Relaxed structures from a DFT study of gaseous InCl2(Me-amd); name: dichloro(N,N'-dimethylacetamidinato)indium

They can include metastable forms and fragments. An ion may have rearranged or come apart. Learned potentials proposed many of the starting structures.

The neutral form of InCl2(Me-amd) (4 C, 2 Cl, 9 H, 1 In and 2 N atoms, singlet), relaxed in ωB97X-D3(BJ):
18
pbc="F F F"
In 0.51 1.956 1.092
Cl -1.003 3.709 1.178
Cl 2.535 2.309 2.158
C 0.946 0.83 -2.115
N 0.546 0.791 -0.725
C -0.05 -0.24 -0.139
C -0.404 -1.524 -0.831
N -0.319 -0.032 1.146
C -0.975 -1.006 1.99
H 1.446 1.788 -2.312
H 1.662 0.028 -2.367
H 0.084 0.76 -2.802
H -1.494 -1.672 -0.796
H -0.078 -1.535 -1.877
H 0.059 -2.372 -0.303
H -1.986 -1.262 1.625
H -1.084 -0.588 3
H -0.394 -1.941 2.079

The cation of InCl2(Me-amd) (4 C, 2 Cl, 9 H, 1 In and 2 N atoms, charge +1, doublet), relaxed in ωB97X-D3(BJ):
18
pbc="F F F"
In 0.569 2.094 1.173
Cl -1.109 3.612 1.067
Cl 2.638 2.007 2.09
C 0.941 0.861 -2.088
N 0.534 0.802 -0.702
C -0.066 -0.257 -0.154
C -0.42 -1.535 -0.842
N -0.319 -0.002 1.135
C -0.964 -0.956 2.004
H 1.385 1.841 -2.295
H 1.683 0.073 -2.3
H 0.072 0.706 -2.749
H -1.516 -1.651 -0.867
H -0.042 -1.569 -1.87
H -0.008 -2.389 -0.284
H -1.909 -1.31 1.56
H -1.161 -0.495 2.978
H -0.306 -1.833 2.145

The anion of InCl2(Me-amd) (4 C, 2 Cl, 9 H, 1 In and 2 N atoms, charge -1, doublet), relaxed in ωB97X-D3(BJ):
18
pbc="F F F"
In -0.833 0.425 2.365
Cl 0.753 -1.153 3.375
Cl -0.33 2.643 3.436
C 1.177 1.955 0.146
N 0.204 0.956 0.5
C -0.163 -0.055 -0.283
C 0.433 -0.276 -1.657
N -1.057 -0.865 0.233
C -1.472 -2.065 -0.442
H 2.187 1.534 -0.032
H 1.256 2.661 0.986
H 0.892 2.543 -0.751
H -0.351 -0.535 -2.384
H 1.136 -1.125 -1.615
H 0.979 0.604 -2.02
H -0.635 -2.761 -0.656
H -2.181 -2.61 0.202
H -1.994 -1.874 -1.404

The neutral form of InCl(Me-amd) (4 C, 1 Cl, 9 H, 1 In and 2 N atoms, doublet), relaxed in ωB97X-D3(BJ):
17
pbc="F F F"
In 0.057 2.555 0.353
Cl -1.509 3.55 -1.123
C 1.821 0.32 -1.625
N 0.906 0.754 -0.593
C 0.123 -0.055 0.105
C 0.091 -1.551 -0.059
N -0.659 0.569 0.976
C -1.615 -0.117 1.814
H 1.305 -0.182 -2.463
H 2.602 -0.361 -1.241
H 2.33 1.201 -2.039
H -0.92 -1.869 -0.354
H 0.319 -2.036 0.902
H 0.806 -1.902 -0.812
H -2.127 0.619 2.45
H -1.138 -0.856 2.483
H -2.391 -0.641 1.227

The cation of InCl(Me-amd) (4 C, 1 Cl, 9 H, 1 In and 2 N atoms, charge +1, singlet), relaxed in ωB97X-D3(BJ):
17
pbc="F F F"
In -0.827 2.132 -0.588
Cl -1.602 4.148 -1.148
C 1.719 0.265 -1.775
N 0.58 0.618 -0.937
C 0.061 -0.138 0.03
C 0.564 -1.488 0.422
N -0.982 0.442 0.633
C -1.743 -0.15 1.724
H 1.518 -0.643 -2.364
H 2.63 0.118 -1.175
H 1.908 1.087 -2.477
H -0.244 -2.227 0.311
H 0.854 -1.477 1.484
H 1.423 -1.801 -0.182
H -2.543 0.541 2.018
H -1.107 -0.328 2.606
H -2.209 -1.099 1.419

The anion of InCl(Me-amd) (4 C, 1 Cl, 9 H, 1 In and 2 N atoms, charge -1, singlet), relaxed in ωB97X-D3(BJ):
17
pbc="F F F"
In -0.039 2.702 0.3
Cl -1.773 1.786 -1.475
C 1.842 0.372 -1.516
N 1.254 0.779 -0.263
C 0.339 0.019 0.327
C -0.047 -1.342 -0.211
N -0.297 0.578 1.35
C -1.464 -0.055 1.915
H 1.094 0.221 -2.319
H 2.448 -0.555 -1.439
H 2.526 1.167 -1.859
H -0.854 -1.183 -0.946
H -0.425 -2.004 0.581
H 0.792 -1.837 -0.719
H -1.871 0.597 2.707
H -1.249 -1.035 2.391
H -2.275 -0.21 1.176
